Relaxed structures: amorphous Nd0.9Zr0.1O1.13N0.28 on GaN

The learned potential PET-MAD made the insulator by melting and quenching. DFT then relaxed each cell, the stacks only partly.

A periodic stack with two interfaces, and hydrogen caps where the channel is cut (Ga120H18N133Nd37O53Zr4), relaxed in r2SCAN:
365
Lattice="9.5674 5.5237 0 -9.5674 5.5237 0 0 0 49.569" pbc="T T T"
Ga -0.034 5.522 0.02
Ga 4.719 2.738 0.122
Ga -4.822 2.802 0.221
Ga -1.626 8.329 0.353
N 3.103 7.424 0.533
N 0.005 1.893 0.621
N 1.597 4.64 0.609
N 4.698 4.612 0.634
N 7.916 4.655 0.644
N -6.411 7.261 0.59
N 6.359 7.366 0.569
N 1.525 10.132 0.569
N -4.739 4.636 0.656
N -1.628 4.624 0.678
N -3.214 7.369 0.666
N -0.039 7.373 0.665
Ga 1.602 4.601 2.55
Ga 1.586 10.127 2.528
Ga -3.177 1.841 2.577
Ga 0.009 1.854 2.555
Ga -4.781 4.625 2.607
Ga -1.6 4.603 2.596
Ga 4.767 4.613 2.585
Ga 7.972 4.635 2.616
Ga -6.401 7.342 2.561
Ga -3.203 7.353 2.647
Ga 0.018 7.356 2.622
Ga 3.16 7.361 2.557
N 0 0 3.237
N -4.784 2.762 3.237
N -1.595 2.762 3.237
N 1.595 2.762 3.237
N 4.784 2.762 3.237
N -6.378 5.524 3.237
N -3.189 5.524 3.237
N 0 5.524 3.237
N 3.189 5.524 3.237
N 6.378 5.524 3.237
N -1.595 8.286 3.237
N 1.595 8.286 3.237
Ga 0 0 5.194
Ga -4.784 2.762 5.194
Ga -1.595 2.762 5.194
Ga 1.595 2.762 5.194
Ga 4.784 2.762 5.194
Ga -6.378 5.524 5.194
Ga -3.189 5.524 5.194
Ga 0 5.524 5.194
Ga 3.189 5.524 5.194
Ga 6.378 5.524 5.194
Ga -1.595 8.286 5.194
Ga 1.595 8.286 5.194
N -3.189 1.841 5.835
N 0 1.841 5.835
N 3.189 1.841 5.835
N -7.973 4.603 5.835
N -4.784 4.603 5.835
N -1.595 4.603 5.835
N 1.595 4.603 5.835
N 4.784 4.603 5.835
N 7.973 4.603 5.835
N -3.189 7.365 5.835
N 0 7.365 5.835
N 3.189 7.365 5.835
Ga -3.189 1.841 7.791
Ga 0 1.841 7.791
Ga 3.189 1.841 7.791
Ga -7.973 4.603 7.791
Ga -4.784 4.603 7.791
Ga -1.595 4.603 7.791
Ga 1.595 4.603 7.791
Ga 4.784 4.603 7.791
Ga 7.973 4.603 7.791
Ga -3.189 7.365 7.791
Ga 0 7.365 7.791
Ga 3.189 7.365 7.791
N 0 0 8.432
N -4.784 2.762 8.432
N -1.595 2.762 8.432
N 1.595 2.762 8.432
N 4.784 2.762 8.432
N -6.378 5.524 8.432
N -3.189 5.524 8.432
N 0 5.524 8.432
N 3.189 5.524 8.432
N 6.378 5.524 8.432
N -1.595 8.286 8.432
N 1.595 8.286 8.432
Ga 0 0 10.389
Ga -4.784 2.762 10.389
Ga -1.595 2.762 10.389
Ga 1.595 2.762 10.389
Ga 4.784 2.762 10.389
Ga -6.378 5.524 10.389
Ga -3.189 5.524 10.389
Ga 0 5.524 10.389
Ga 3.189 5.524 10.389
Ga 6.378 5.524 10.389
Ga -1.595 8.286 10.389
Ga 1.595 8.286 10.389
N -3.189 1.841 11.029
N 0 1.841 11.029
N 3.189 1.841 11.029
N -7.973 4.603 11.029
N -4.784 4.603 11.029
N -1.595 4.603 11.029
N 1.595 4.603 11.029
N 4.784 4.603 11.029
N 7.973 4.603 11.029
N -3.189 7.365 11.029
N 0 7.365 11.029
N 3.189 7.365 11.029
H -3.189 1.841 12.049
H 0 1.841 12.049
H 3.189 1.841 12.049
H -7.973 4.603 12.049
H -1.595 4.603 12.049
H 4.784 4.603 12.049
H -3.189 7.365 12.049
H 0 7.365 12.049
H 3.189 7.365 12.049
H -3.189 1.841 16.009
H 0 1.841 16.009
H 3.189 1.841 16.009
H -7.973 4.603 16.009
H -1.595 4.603 16.009
H 4.784 4.603 16.009
H -3.189 7.365 16.009
H 0 7.365 16.009
H 3.189 7.365 16.009
N -3.189 1.841 17.029
N 0 1.841 17.029
N 3.189 1.841 17.029
N -7.973 4.603 17.029
N -4.784 4.603 17.029
N -1.595 4.603 17.029
N 1.595 4.603 17.029
N 4.784 4.603 17.029
N 7.973 4.603 17.029
N -3.189 7.365 17.029
N 0 7.365 17.029
N 3.189 7.365 17.029
Ga 0 0 17.669
Ga -4.784 2.762 17.669
Ga -1.595 2.762 17.669
Ga 1.595 2.762 17.669
Ga 4.784 2.762 17.669
Ga -6.378 5.524 17.669
Ga -3.189 5.524 17.669
Ga 0 5.524 17.669
Ga 3.189 5.524 17.669
Ga 6.378 5.524 17.669
Ga -1.595 8.286 17.669
Ga 1.595 8.286 17.669
N 0 0 19.626
N -4.784 2.762 19.626
N -1.595 2.762 19.626
N 1.595 2.762 19.626
N 4.784 2.762 19.626
N -6.378 5.524 19.626
N -3.189 5.524 19.626
N 0 5.524 19.626
N 3.189 5.524 19.626
N 6.378 5.524 19.626
N -1.595 8.286 19.626
N 1.595 8.286 19.626
Ga -3.189 1.841 20.266
Ga 0 1.841 20.266
Ga 3.189 1.841 20.266
Ga -7.973 4.603 20.266
Ga -4.784 4.603 20.266
Ga -1.595 4.603 20.266
Ga 1.595 4.603 20.266
Ga 4.784 4.603 20.266
Ga 7.973 4.603 20.266
Ga -3.189 7.365 20.266
Ga 0 7.365 20.266
Ga 3.189 7.365 20.266
N -3.189 1.841 22.223
N 0 1.841 22.223
N 3.189 1.841 22.223
N -7.973 4.603 22.223
N -4.784 4.603 22.223
N -1.595 4.603 22.223
N 1.595 4.603 22.223
N 4.784 4.603 22.223
N 7.973 4.603 22.223
N -3.189 7.365 22.223
N 0 7.365 22.223
N 3.189 7.365 22.223
Ga 0 0 22.863
Ga -4.784 2.762 22.863
Ga -1.595 2.762 22.863
Ga 1.595 2.762 22.863
Ga 4.784 2.762 22.863
Ga -6.378 5.524 22.863
Ga -3.189 5.524 22.863
Ga 0 5.524 22.863
Ga 3.189 5.524 22.863
Ga 6.378 5.524 22.863
Ga -1.595 8.286 22.863
Ga 1.595 8.286 22.863
N 0 0 24.82
N -4.784 2.762 24.82
N -1.595 2.762 24.82
N 1.595 2.762 24.82
N 4.784 2.762 24.82
N -6.378 5.524 24.82
N -3.189 5.524 24.82
N 0 5.524 24.82
N 3.189 5.524 24.82
N 6.378 5.524 24.82
N -1.595 8.286 24.82
N 1.595 8.286 24.82
Ga 1.598 4.587 25.42
Ga -0.009 7.371 25.41
Ga 3.201 7.368 25.381
Ga -3.17 1.833 25.503
Ga 0.008 1.835 25.508
Ga -4.782 4.613 25.487
Ga -1.577 4.609 25.52
Ga 4.779 4.626 25.501
Ga -6.389 7.354 25.479
Ga -3.178 7.364 25.495
Ga -1.593 10.12 25.521
Ga 1.597 10.12 25.528
N 1.635 4.538 27.331
N 0.004 7.398 27.31
N 3.288 7.383 27.259
N -4.729 4.617 27.438
N -6.372 7.303 27.421
N -3.093 1.818 27.487
N 0.037 1.794 27.468
N -1.48 4.649 27.549
N 4.749 4.669 27.51
N -3.159 7.379 27.468
N -1.59 10.086 27.497
N 1.618 10.05 27.559
Ga -4.727 2.755 27.984
Ga 4.759 2.767 27.976
Ga 0.229 5.636 28.024
Ga 3.058 5.63 28.022
Ga 1.676 8.113 27.975
Ga -1.5 2.772 28.141
Ga -3.153 5.537 28.137
Ga -1.522 8.235 28.144
Ga 1.624 2.748 28.178
Ga -6.339 5.48 28.185
Ga 6.405 5.488 28.187
Ga 0.009 11.008 28.202
N 1.707 6.553 29.402
O 4.621 2.816 29.796
O 4.629 8.145 29.77
O -1.34 2.812 30.045
O -3.113 5.451 29.987
O 9.362 5.515 30.04
O -1.244 7.912 30.003
O 6.425 5.348 30.117
O -6.277 5.508 30.053
Nd -1.101 5.054 30.993
Zr -1.56 1.075 31.095
Nd 3.131 2.022 31.128
Nd 1.001 8.024 31.136
Nd 4.331 6.316 31.167
Nd -3.185 8.478 31.233
Nd -4.661 4.29 31.322
O 6.115 7.329 32.101
O 4.128 4.154 32.212
O 3.11 8.158 32.19
O -4.713 6.615 32.291
O 0.29 6.395 32.379
N -0.715 1.055 32.977
N -2.069 4.704 32.981
O -2.734 8.972 33.375
Nd -2.451 2.594 34.04
Nd 4.778 4.256 34.415
Nd -3.713 6.182 34.379
Nd -1.059 10.257 34.443
Nd -0.345 5.496 34.483
O -4.483 3.912 34.632
Nd 3.108 8.18 34.594
Nd 1.619 1.813 34.758
O 0.977 9.02 34.911
O 3.369 6.012 35.132
O -5.503 7.625 35.168
O 6.567 5.625 35.333
O -1.799 6.903 35.517
N 1.065 3.812 35.593
O -1.882 3.902 35.956
N 0.212 0.656 36.254
O 3.316 8.87 36.928
N 1.489 0.926 36.981
Nd -3.97 3.774 37.08
Nd 2.287 5.166 37.081
Nd 1.111 9.494 37.118
Nd -0.441 2.715 37.374
Nd 6.464 5.306 37.647
Nd -5.831 7.279 37.56
O -3.892 5.994 37.704
O 0.738 6.942 37.829
Nd -1.638 7.083 37.814
N 4.38 4.025 37.976
O -1.273 9.339 37.967
N -2.746 2.08 38.237
O 0.844 4.172 38.801
O -6.204 7.149 40.027
O 6.537 5.1 40.195
Nd 1.054 6.462 40.189
O -1.176 7.24 40.306
Nd 4.674 3.755 40.422
Nd -0.687 9.847 40.425
Nd -2.664 1.86 40.472
Nd -5.992 4.731 40.522
Nd 1.337 2.806 40.611
N -0.429 1.304 40.869
N 1.605 8.883 40.873
O 2.893 4.949 41.151
O -3.953 3.698 41.313
O 0.157 5.135 41.925
Nd -1.891 6.21 42.302
O -3.768 7.944 42.284
N -6.303 4.876 42.703
O -0.507 9.88 42.68
O 1.866 2.595 42.938
Zr 1.562 9.255 43.026
Nd -0.165 1.105 43.36
Nd 2.012 4.853 43.435
Nd -4.661 3.421 43.515
Nd -5.586 7.111 43.542
Nd -2.611 9.36 43.838
O -1.12 7.464 43.964
O 2.644 7.828 44.09
O 7.242 6.188 44.196
O -3.813 5.386 44.325
O 4.161 4.026 44.41
O -8.335 5.171 44.542
O 0.567 5.196 45.252
O -0.067 2.16 45.49
O -4.496 3.165 45.892
O -5.609 6.88 45.858
O -2.779 8.642 45.974
Nd -0.952 7.14 46.23
Zr -4.495 5.21 46.386
Nd -7.897 6.196 46.52
Nd 7.486 6.673 46.452
Nd 2.966 7.812 46.475
Nd 4.506 3.762 46.592
Zr 0.248 3.811 46.69
N 1.883 2.946 47.562
N -6.169 4.66 47.619
O 3.325 5.809 47.568
O 0.948 8.17 47.57
O -0.278 0.179 47.698
O -1.499 3.001 47.707
O 6.101 5.349 47.694
O -3.121 5.845 47.673
O -0.246 5.51 47.799
Ga 1.631 2.79 49.423
Ga -6.369 5.373 49.389
Ga 3.137 5.561 49.385
Ga 1.433 8.342 49.366
Ga -0.061 0.065 49.497
Ga -1.576 2.821 49.53
Ga -3.15 5.544 49.503
Ga 6.282 5.493 49.482

A periodic stack with two interfaces, and hydrogen caps where the channel is cut (Ga120H18N133Nd37O53Zr4), relaxed in r2SCAN:
365
Lattice="9.5674 5.5237 0 -9.5674 5.5237 0 0 0 49.6261" pbc="T T T"
Ga -1.668 2.72 0.011
Ga 3.141 5.581 0.05
Ga -4.789 2.77 0.316
Ga 6.356 5.482 0.389
N -7.939 4.647 0.53
N 0.02 7.311 0.547
N -1.636 9.988 0.547
N -0.075 1.762 0.617
N 3.177 1.859 0.591
N 1.598 4.534 0.602
N -4.686 4.631 0.56
N -1.569 4.559 0.633
N 4.726 4.623 0.674
N -3.311 7.391 0.748
N 3.161 7.419 0.7
N 6.332 7.324 0.759
Ga 3.187 1.848 2.546
Ga -7.962 4.613 2.517
Ga 1.579 4.586 2.55
Ga 0.004 7.35 2.526
Ga -0.003 1.831 2.561
Ga -4.768 4.642 2.579
Ga -1.586 4.607 2.565
Ga 4.755 4.585 2.636
Ga -3.205 7.375 2.621
Ga 3.167 7.367 2.64
Ga -1.57 10.088 2.583
Ga -3.181 1.851 2.702
N 0 0 3.237
N -4.784 2.762 3.237
N -1.595 2.762 3.237
N 1.595 2.762 3.237
N 4.784 2.762 3.237
N -6.378 5.524 3.237
N -3.189 5.524 3.237
N 0 5.524 3.237
N 3.189 5.524 3.237
N 6.378 5.524 3.237
N -1.595 8.286 3.237
N 1.595 8.286 3.237
Ga 0 0 5.194
Ga -4.784 2.762 5.194
Ga -1.595 2.762 5.194
Ga 1.595 2.762 5.194
Ga 4.784 2.762 5.194
Ga -6.378 5.524 5.194
Ga -3.189 5.524 5.194
Ga 0 5.524 5.194
Ga 3.189 5.524 5.194
Ga 6.378 5.524 5.194
Ga -1.595 8.286 5.194
Ga 1.595 8.286 5.194
N -3.189 1.841 5.835
N 0 1.841 5.835
N 3.189 1.841 5.835
N -7.973 4.603 5.835
N -4.784 4.603 5.835
N -1.595 4.603 5.835
N 1.595 4.603 5.835
N 4.784 4.603 5.835
N 7.973 4.603 5.835
N -3.189 7.365 5.835
N 0 7.365 5.835
N 3.189 7.365 5.835
Ga -3.189 1.841 7.792
Ga 0 1.841 7.792
Ga 3.189 1.841 7.792
Ga -7.973 4.603 7.792
Ga -4.784 4.603 7.792
Ga -1.595 4.603 7.792
Ga 1.595 4.603 7.792
Ga 4.784 4.603 7.792
Ga 7.973 4.603 7.792
Ga -3.189 7.365 7.792
Ga 0 7.365 7.792
Ga 3.189 7.365 7.792
N 0 0 8.432
N -4.784 2.762 8.432
N -1.595 2.762 8.432
N 1.595 2.762 8.432
N 4.784 2.762 8.432
N -6.378 5.524 8.432
N -3.189 5.524 8.432
N 0 5.524 8.432
N 3.189 5.524 8.432
N 6.378 5.524 8.432
N -1.595 8.286 8.432
N 1.595 8.286 8.432
Ga 0 0 10.389
Ga -4.784 2.762 10.389
Ga -1.595 2.762 10.389
Ga 1.595 2.762 10.389
Ga 4.784 2.762 10.389
Ga -6.378 5.524 10.389
Ga -3.189 5.524 10.389
Ga 0 5.524 10.389
Ga 3.189 5.524 10.389
Ga 6.378 5.524 10.389
Ga -1.595 8.286 10.389
Ga 1.595 8.286 10.389
N -3.189 1.841 11.029
N 0 1.841 11.029
N 3.189 1.841 11.029
N -7.973 4.603 11.029
N -4.784 4.603 11.029
N -1.595 4.603 11.029
N 1.595 4.603 11.029
N 4.784 4.603 11.029
N 7.973 4.603 11.029
N -3.189 7.365 11.029
N 0 7.365 11.029
N 3.189 7.365 11.029
H -3.189 1.841 12.049
H 0 1.841 12.049
H 3.189 1.841 12.049
H -7.973 4.603 12.049
H -1.595 4.603 12.049
H 4.784 4.603 12.049
H -3.189 7.365 12.049
H 0 7.365 12.049
H 3.189 7.365 12.049
H -3.189 1.841 16.009
H 0 1.841 16.009
H 3.189 1.841 16.009
H -7.973 4.603 16.009
H -1.595 4.603 16.009
H 4.784 4.603 16.009
H -3.189 7.365 16.009
H 0 7.365 16.009
H 3.189 7.365 16.009
N -3.189 1.841 17.029
N 0 1.841 17.029
N 3.189 1.841 17.029
N -7.973 4.603 17.029
N -4.784 4.603 17.029
N -1.595 4.603 17.029
N 1.595 4.603 17.029
N 4.784 4.603 17.029
N 7.973 4.603 17.029
N -3.189 7.365 17.029
N 0 7.365 17.029
N 3.189 7.365 17.029
Ga 0 0 17.669
Ga -4.784 2.762 17.669
Ga -1.595 2.762 17.669
Ga 1.595 2.762 17.669
Ga 4.784 2.762 17.669
Ga -6.378 5.524 17.669
Ga -3.189 5.524 17.669
Ga 0 5.524 17.669
Ga 3.189 5.524 17.669
Ga 6.378 5.524 17.669
Ga -1.595 8.286 17.669
Ga 1.595 8.286 17.669
N 0 0 19.626
N -4.784 2.762 19.626
N -1.595 2.762 19.626
N 1.595 2.762 19.626
N 4.784 2.762 19.626
N -6.378 5.524 19.626
N -3.189 5.524 19.626
N 0 5.524 19.626
N 3.189 5.524 19.626
N 6.378 5.524 19.626
N -1.595 8.286 19.626
N 1.595 8.286 19.626
Ga -3.189 1.841 20.266
Ga 0 1.841 20.266
Ga 3.189 1.841 20.266
Ga -7.973 4.603 20.266
Ga -4.784 4.603 20.266
Ga -1.595 4.603 20.266
Ga 1.595 4.603 20.266
Ga 4.784 4.603 20.266
Ga 7.973 4.603 20.266
Ga -3.189 7.365 20.266
Ga 0 7.365 20.266
Ga 3.189 7.365 20.266
N -3.189 1.841 22.223
N 0 1.841 22.223
N 3.189 1.841 22.223
N -7.973 4.603 22.223
N -4.784 4.603 22.223
N -1.595 4.603 22.223
N 1.595 4.603 22.223
N 4.784 4.603 22.223
N 7.973 4.603 22.223
N -3.189 7.365 22.223
N 0 7.365 22.223
N 3.189 7.365 22.223
Ga 0 0 22.863
Ga -4.784 2.762 22.863
Ga -1.595 2.762 22.863
Ga 1.595 2.762 22.863
Ga 4.784 2.762 22.863
Ga -6.378 5.524 22.863
Ga -3.189 5.524 22.863
Ga 0 5.524 22.863
Ga 3.189 5.524 22.863
Ga 6.378 5.524 22.863
Ga -1.595 8.286 22.863
Ga 1.595 8.286 22.863
N 0 0 24.82
N -4.784 2.762 24.82
N -1.595 2.762 24.82
N 1.595 2.762 24.82
N 4.784 2.762 24.82
N -6.378 5.524 24.82
N -3.189 5.524 24.82
N 0 5.524 24.82
N 3.189 5.524 24.82
N 6.378 5.524 24.82
N -1.595 8.286 24.82
N 1.595 8.286 24.82
Ga 0.003 1.844 25.405
Ga -1.595 4.607 25.38
Ga 1.602 4.608 25.409
Ga 3.205 7.383 25.436
Ga -3.178 1.854 25.547
Ga 3.178 1.856 25.526
Ga -4.782 4.628 25.507
Ga 4.769 4.611 25.54
Ga 7.941 4.59 25.468
Ga 0.003 7.346 25.52
Ga -3.188 7.385 25.503
Ga 1.624 10.09 25.486
N -1.594 4.599 27.244
N 0.027 1.73 27.335
N 1.667 4.633 27.29
N 3.32 7.481 27.329
N 3.104 1.9 27.498
N 7.922 4.586 27.459
N -4.777 4.765 27.468
N 0.017 7.25 27.49
N -3.172 7.46 27.456
N 1.603 9.977 27.53
N -3.106 1.905 27.587
N 4.742 4.668 27.564
Ga 0.008 10.946 27.737
Ga 0.029 5.325 28.048
Ga -3.042 5.591 27.97
Ga 3.087 5.698 28.029
Ga -4.739 2.922 28.13
Ga -1.4 2.864 28.061
Ga 1.448 2.868 28.07
Ga 4.755 2.768 28.19
Ga -6.474 5.578 28.172
Ga 6.371 5.552 28.215
Ga 1.67 7.989 28.209
Ga -1.526 8.251 28.208
N 0.018 3.654 29.298
O -2.408 5.689 29.716
N 2.281 6.482 29.696
O -4.687 3.347 29.919
O -1.01 8.576 29.92
O -6.704 5.752 29.994
O -4.877 8.229 30.029
O 6.257 5.508 30.116
Nd -4.47 5.646 30.755
Nd 4.002 4.856 30.876
Nd -0.799 4.804 31.23
Nd -3.457 2.046 31.362
Nd -1.644 9.629 31.727
Nd 1.905 7.687 31.798
Nd 2.131 1.443 31.957
O -2.937 4.186 32.273
O 0.303 3.123 32.42
O 0.517 9.607 32.406
O 3.267 3.451 32.528
N 4.255 6.787 32.502
N -5.451 6.104 32.829
O 7.656 6.439 32.83
N 0.516 6.142 32.854
O -2.511 8.283 33.521
Nd -4.929 4.101 33.947
Nd 1.851 4.53 33.921
Zr -0.553 2.19 34.039
Nd -4.646 7.761 34.202
N 1.252 1.34 34.274
Nd -1.242 6.325 34.525
Nd 5.949 6.11 34.715
Nd 0.553 10.249 34.656
O 2.543 9.136 34.948
O -0.267 3.999 35.099
O 4.134 4.462 35.192
O -3.645 5.776 35.268
O -3.729 2.694 35.367
O 8.263 6.224 35.369
O -0.012 6.678 36.345
Nd -3.63 4.295 37.083
O 6.013 5.577 37.115
Nd 1.933 8.11 37.056
O 0.684 10.227 37.131
Zr 4.308 4.557 37.282
O 4.232 2.514 37.426
Nd 0.343 4.461 37.41
Nd -6.972 6.148 37.359
Nd -1.127 1.051 37.609
O 2.562 5.616 37.561
O -5.85 4.015 37.723
O 0.908 2.198 37.872
O -1.701 3.535 38.062
O -3.827 5.542 39.116
O 4.522 4.525 39.406
O 1.515 7.984 39.391
O -6.66 6.296 39.556
Nd -4.682 7.703 39.748
O 0.553 4.596 39.836
O 8.364 5.711 39.763
Nd 2.525 6.054 40.067
Nd -0.44 9.029 40.061
Nd -5.398 4.069 40.217
Nd 1.332 2.373 40.297
Nd -1.856 5.232 40.283
O 4.408 7.304 40.398
O -2.311 7.685 40.412
Nd 6.12 5.83 40.476
O -3.295 3.904 41.393
O 3.335 2.786 41.491
O 0.546 1.895 42.318
O -6.163 4.61 42.318
N -0.17 9.094 42.323
O 2.294 6.097 42.421
N 6.34 4.783 42.53
O -1.53 5.757 42.529
Nd -2.205 8.112 43.017
Nd 8.839 5.753 43.157
Nd -6.745 6.861 43.289
Nd 1.933 8.684 43.293
Nd 4.038 4.831 43.368
Nd -3.291 4.645 43.512
Nd 0.579 4.93 43.547
O -4.368 6.577 44.099
O -8.254 5.306 44.373
N 2.383 3.414 44.511
O -1.465 0.908 45.227
N -1.411 4.776 45.23
N 1.111 6.591 45.216
O 4.129 5.776 45.423
O 3.162 8.874 45.353
N -1.996 8.2 45.564
Zr 2.793 7.146 46.245
Zr -0.717 6.362 46.272
Nd -0.668 2.77 46.426
Nd -3.943 6.938 46.43
Nd 7.29 4.779 46.465
Nd -7.745 4.937 46.587
Nd 2.772 3.96 46.699
O 1.369 2.348 47.711
O 4.849 3.165 47.709
O 0.237 5.037 47.659
O -5.86 5.727 47.684
O 1.808 8.384 47.719
O -0.3 10.67 47.694
O -2.188 2.441 47.932
O 3.211 5.913 47.91
N -2.176 6.638 48.068
Ga 1.518 2.658 49.537
Ga 0.014 5.426 49.45
Ga -6.269 5.582 49.487
Ga -3.034 5.629 49.533
Ga -1.695 7.985 49.481
Ga 1.588 8.304 49.531
Ga -0.06 10.982 49.497
Ga 4.76 2.805 49.565
